Relaxed structures: C2/m Zn2V2O7(110) on P63/mmc MoSe2(0001)

3 cells of Zn2V2O7(110) on 8 of MoSe2(0001), with [1-12] along [11-20]; the film is strained by +1.8% and −5.0% in the plane and +2.5% along its normal. The learned potential PET-MAD placed the film on the substrate, for up to three pairs of terminations. DFT then relaxed up to 6 Å on each side of the interface, with the rest of the substrate held and the rest of the film rigid, and the same atoms of each slab alone.

The interface (32 Mo, 84 O, 64 Se, 24 V and 24 Zn atoms), relaxed in r2SCAN+rVV10:
228
Lattice="-6.6199 0 0 3.31 -11.466 0 0 0 60.48" pbc="T T F"
Se -1.65 -10.511 7.469
Se 1.66 -10.511 7.469
Se -3.305 -7.644 7.469
Se 0.005 -7.644 7.469
Se -4.96 -4.778 7.469
Se -1.65 -4.778 7.469
Se -3.305 -1.911 7.469
Se 0.005 -1.911 7.469
Mo -3.307 -9.556 9.123
Mo 0.003 -9.556 9.123
Mo -1.652 -6.689 9.123
Mo 1.658 -6.689 9.123
Mo -3.307 -3.823 9.123
Mo 0.003 -3.823 9.123
Mo -4.962 -0.956 9.123
Mo -1.652 -0.956 9.123
Se -1.653 -10.512 10.772
Se 1.657 -10.512 10.772
Se -3.307 -7.646 10.772
Se 0.002 -7.646 10.772
Se -4.962 -4.779 10.772
Se -1.653 -4.779 10.772
Se -3.307 -1.913 10.772
Se 0.002 -1.913 10.772
Se -3.31 -9.555 14.057
Se 0 -9.555 14.057
Se -1.655 -6.688 14.057
Se 1.655 -6.688 14.057
Se -3.31 -3.822 14.057
Se 0 -3.822 14.057
Se -4.965 -0.956 14.057
Se -1.655 -0.956 14.057
Mo -1.655 -10.51 15.716
Mo 1.655 -10.51 15.716
Mo -3.31 -7.644 15.716
Mo 0 -7.644 15.716
Mo -4.965 -4.777 15.716
Mo -1.655 -4.777 15.716
Mo -3.31 -1.911 15.716
Mo 0 -1.911 15.716
Se -3.31 -9.555 17.376
Se 0 -9.555 17.376
Se -1.655 -6.688 17.376
Se 1.655 -6.688 17.376
Se -3.31 -3.822 17.376
Se 0 -3.822 17.376
Se -4.965 -0.956 17.376
Se -1.655 -0.956 17.376
Se -1.655 -10.51 20.62
Se 1.655 -10.51 20.62
Se -3.31 -7.644 20.62
Se 0 -7.644 20.62
Se -4.965 -4.777 20.62
Se -1.655 -4.777 20.62
Se -3.31 -1.911 20.62
Se 0 -1.911 20.62
Mo -3.31 -9.555 22.279
Mo 0 -9.555 22.279
Mo -1.655 -6.688 22.279
Mo 1.655 -6.688 22.279
Mo -3.31 -3.822 22.279
Mo 0 -3.822 22.279
Mo -4.965 -0.956 22.279
Mo -1.655 -0.956 22.279
Se -1.655 -10.51 23.939
Se 1.655 -10.51 23.939
Se -3.31 -7.644 23.939
Se 0 -7.644 23.939
Se -4.965 -4.777 23.939
Se -1.655 -4.777 23.939
Se -3.31 -1.911 23.939
Se 0 -1.911 23.939
Se 1.649 -6.73 27.15
Se -3.314 -9.604 27.174
Se -0.009 -9.604 27.174
Se -1.663 -6.724 27.156
Se -3.313 -3.847 27.165
Se -0.009 -3.848 27.165
Se -4.972 -0.994 27.191
Se -1.661 -0.994 27.188
Mo -1.661 -10.549 28.844
Mo 1.649 -10.547 28.836
Mo -3.316 -7.682 28.812
Mo -0.009 -7.681 28.81
Mo -4.971 -4.819 28.806
Mo -1.662 -4.818 28.816
Mo -3.316 -1.949 28.844
Mo -0.008 -1.95 28.844
Se -3.318 -9.575 30.483
Se -0.005 -9.572 30.48
Se -1.663 -6.728 30.473
Se 1.646 -6.729 30.451
Se -3.322 -3.877 30.473
Se -0.001 -3.879 30.472
Se -4.972 -1.001 30.507
Se -1.662 -0.989 30.504
O -3.116 -2.572 33.32
O -0.238 -2.566 33.271
O -0.239 -10.853 33.352
O -3.114 -10.826 33.429
O 0.145 -6.119 33.407
O -3.54 -6.01 33.353
O 1.698 -8.409 33.518
Zn 1.621 -10.318 33.76
V 1.647 -6.786 33.855
Zn -1.698 -5.932 33.883
Zn -4.987 -2.587 33.893
V -1.66 -2.71 34.166
V -1.654 -10.925 34.26
O -1.654 -4.205 35.012
O -4.957 -0.969 35.143
O -5.154 -4.048 35.17
O -1.612 -1.364 35.322
O -1.583 -9.596 35.418
O -1.819 -6.835 35.678
O 1.708 -6.747 35.709
O 1.493 -10.217 35.785
V -4.988 -5.072 36.445
V -1.682 -8.266 36.557
V -1.703 -0.251 36.659
Zn 1.612 -8.496 36.9
Zn -1.724 -4.938 36.885
Zn -5.023 -0.996 37.113
O -3.602 -4.618 37.276
O -0.253 -8.267 37.428
O 0.189 -4.965 37.422
O -0.24 -0.476 37.441
O -3.11 -8.638 37.497
O -3.073 -0.932 37.533
O 1.443 -10.246 38.368
O -1.865 -6.422 38.395
O -5.172 -2.586 38.352
O -1.472 -10.765 38.516
O 1.835 -6.935 38.517
O -1.465 -3.156 38.511
Zn -3.26 -10.155 38.978
Zn 0.05 -6.333 38.978
Zn -3.26 -2.511 38.978
V 0.058 -10.793 39.261
V -3.252 -6.971 39.261
V 0.058 -3.149 39.261
O -3.03 -8.387 40.186
O 0.279 -4.565 40.186
O -3.03 -0.743 40.186
O -0.005 -9.583 40.525
O -3.315 -5.761 40.525
O -0.005 -1.939 40.525
O 3.009 -10.78 40.854
O -0.301 -6.958 40.854
O -3.611 -3.136 40.854
V -0.077 -8.372 41.782
V -3.387 -4.55 41.782
V -0.077 -0.728 41.782
Zn -3.383 -9.014 42.06
Zn -0.073 -5.192 42.06
Zn -3.383 -1.37 42.06
O 1.418 -8.483 42.544
O -1.892 -4.661 42.544
O -5.202 -0.839 42.544
O -1.465 -8.931 42.706
O -4.775 -5.109 42.706
O -1.465 -1.286 42.706
O -3.534 -10.572 43.497
O -0.224 -6.75 43.497
O -3.534 -2.928 43.497
O 0.208 -11.014 43.66
O -3.102 -7.192 43.66
O 0.208 -3.37 43.66
Zn -1.616 -10.5 44.136
Zn 1.694 -6.678 44.136
Zn -1.616 -2.856 44.136
V 1.702 -11.137 44.42
V -1.608 -7.316 44.42
V -4.918 -3.493 44.42
O -1.387 -8.731 45.344
O -4.696 -4.909 45.344
O -1.387 -1.087 45.344
O 1.639 -9.928 45.684
O -1.671 -6.106 45.684
O -4.981 -2.284 45.684
O -1.967 -11.125 46.013
O 1.343 -7.303 46.013
O -1.967 -3.481 46.013
V 1.567 -8.717 46.94
V -1.743 -4.895 46.94
V -5.053 -1.073 46.94
Zn -1.739 -9.359 47.218
Zn 1.571 -5.537 47.218
Zn -1.739 -1.715 47.218
O -3.558 -8.828 47.703
O -0.248 -5.006 47.703
O -3.558 -1.184 47.703
O 0.174 -9.241 47.855
O -3.136 -5.419 47.855
O 0.174 -1.597 47.855
O -1.864 -10.883 48.704
O 1.445 -7.061 48.704
O -1.864 -3.239 48.704
O 1.79 -11.38 48.799
O -1.52 -7.558 48.799
O -4.83 -3.736 48.799
Zn 0.017 -10.813 49.379
Zn -3.293 -6.991 49.379
Zn 0.017 -3.169 49.379
V -3.315 -11.438 49.541
V -0.005 -7.616 49.541
V -3.315 -3.794 49.541
O 0.205 -9.03 50.453
O -3.105 -5.208 50.453
O 0.205 -1.386 50.453
O -3.46 -10.249 50.797
O -0.15 -6.427 50.797
O -3.461 -2.605 50.797
O -0.133 -11.395 51.387
O -3.443 -7.573 51.387
O -0.133 -3.751 51.387
V -3.402 -9.118 52.137
V -0.092 -5.296 52.137
V -3.402 -1.474 52.137
Zn -0.05 -9.623 52.346
Zn -3.36 -5.801 52.346
Zn -0.05 -1.979 52.346
O -1.897 -9.336 52.897
O 1.413 -5.514 52.897
O -1.897 -1.692 52.897
O 1.778 -9.366 53
O -1.532 -5.544 53
O -4.842 -1.722 53

The strained slab of C2/m Zn2V2O7(110) alone (84 O, 24 V and 24 Zn atoms), relaxed in r2SCAN+rVV10:
132
Lattice="-6.6199 0 0 3.31 -11.466 0 0 0 33.6" pbc="T T F"
O -0.229 -2.621 6.918
O -0.245 -10.803 6.991
O -3.541 -6.02 7.028
O -3.118 -2.622 6.963
O -3.118 -10.787 7.076
O 0.141 -6.12 7.088
O 1.689 -8.395 7.202
Zn 1.616 -10.298 7.441
V 1.644 -6.777 7.546
Zn -1.701 -5.926 7.587
Zn -4.983 -2.607 7.573
V -1.658 -2.73 7.804
V -1.656 -10.905 7.897
O -1.656 -4.2 8.7
O -4.951 -0.956 8.778
O -5.143 -4.042 8.876
O -1.617 -1.358 8.941
O -1.586 -9.588 9.079
O -1.819 -6.831 9.373
O 1.713 -6.743 9.403
O 1.486 -10.223 9.46
V -4.98 -5.074 10.145
V -1.68 -8.275 10.231
V -1.703 -0.275 10.301
Zn 1.616 -8.508 10.579
Zn -1.72 -4.939 10.568
Zn -5.015 -1.009 10.757
O -3.596 -4.623 10.981
O -0.25 -8.284 11.103
O 0.192 -4.968 11.116
O -0.237 -0.495 11.076
O -3.105 -8.653 11.176
O -3.066 -0.957 11.184
O 1.449 -10.27 12.046
O -5.172 -2.589 12.027
O -1.86 -6.437 12.075
O -1.467 -10.788 12.187
O 1.839 -6.952 12.192
O -1.461 -3.167 12.188
Zn -3.255 -10.173 12.651
Zn 0.055 -6.351 12.651
Zn -3.255 -2.529 12.651
V 0.063 -10.81 12.934
V -3.247 -6.988 12.934
V 0.063 -3.167 12.934
O -3.026 -8.404 13.859
O 0.284 -4.582 13.859
O -3.026 -0.76 13.859
O 0 -9.601 14.198
O -3.31 -5.779 14.198
O 0 -1.957 14.198
O 3.014 -10.798 14.527
O -0.296 -6.976 14.527
O -3.606 -3.154 14.527
V -0.072 -8.39 15.455
V -3.382 -4.568 15.455
V -0.072 -0.746 15.455
Zn -3.378 -9.032 15.733
Zn -0.068 -5.21 15.733
Zn -3.378 -1.388 15.733
O 1.423 -8.501 16.218
O -1.887 -4.679 16.218
O -5.197 -0.857 16.218
O -1.46 -8.948 16.379
O -4.77 -5.126 16.379
O -1.46 -1.304 16.379
O -3.529 -10.59 17.17
O -0.219 -6.768 17.17
O -3.529 -2.946 17.17
O 0.213 -11.032 17.333
O -3.097 -7.21 17.333
O 0.213 -3.388 17.333
Zn -1.611 -10.518 17.81
Zn 1.699 -6.696 17.81
Zn -1.611 -2.874 17.81
V 1.707 -11.155 18.093
V -1.603 -7.333 18.093
V -4.913 -3.511 18.093
O -1.382 -8.749 19.018
O -4.692 -4.927 19.018
O -1.382 -1.105 19.018
O 1.644 -9.946 19.357
O -1.666 -6.124 19.357
O -4.976 -2.302 19.357
O -1.962 -11.142 19.686
O 1.348 -7.32 19.686
O -1.962 -3.498 19.686
V 1.572 -8.735 20.614
V -1.738 -4.913 20.614
V -5.048 -1.091 20.614
Zn -1.734 -9.377 20.892
Zn 1.576 -5.555 20.892
Zn -1.734 -1.733 20.892
O -3.553 -8.846 21.376
O -0.243 -5.024 21.376
O -3.553 -1.202 21.376
O 0.179 -9.259 21.528
O -3.131 -5.437 21.528
O 0.179 -1.615 21.528
O -1.86 -10.901 22.377
O 1.45 -7.079 22.377
O -1.86 -3.257 22.377
O 1.795 -11.398 22.473
O -1.515 -7.576 22.473
O -4.825 -3.754 22.473
Zn 0.021 -10.831 23.052
Zn -3.289 -7.009 23.052
Zn 0.021 -3.187 23.052
V -3.31 -11.456 23.214
V 0 -7.634 23.214
V -3.31 -3.812 23.214
O 0.21 -9.048 24.126
O -3.1 -5.226 24.126
O 0.21 -1.404 24.126
O -3.456 -10.267 24.471
O -0.146 -6.445 24.471
O -3.456 -2.623 24.471
O -0.128 -11.413 25.061
O -3.438 -7.591 25.061
O -0.128 -3.769 25.061
V -3.397 -9.136 25.81
V -0.087 -5.314 25.81
V -3.397 -1.492 25.81
Zn -0.045 -9.641 26.019
Zn -3.355 -5.819 26.019
Zn -0.045 -1.997 26.019
O -1.893 -9.354 26.57
O 1.417 -5.532 26.57
O -1.893 -1.71 26.57
O 1.783 -9.383 26.674
O -1.527 -5.561 26.674
O -4.837 -1.739 26.674
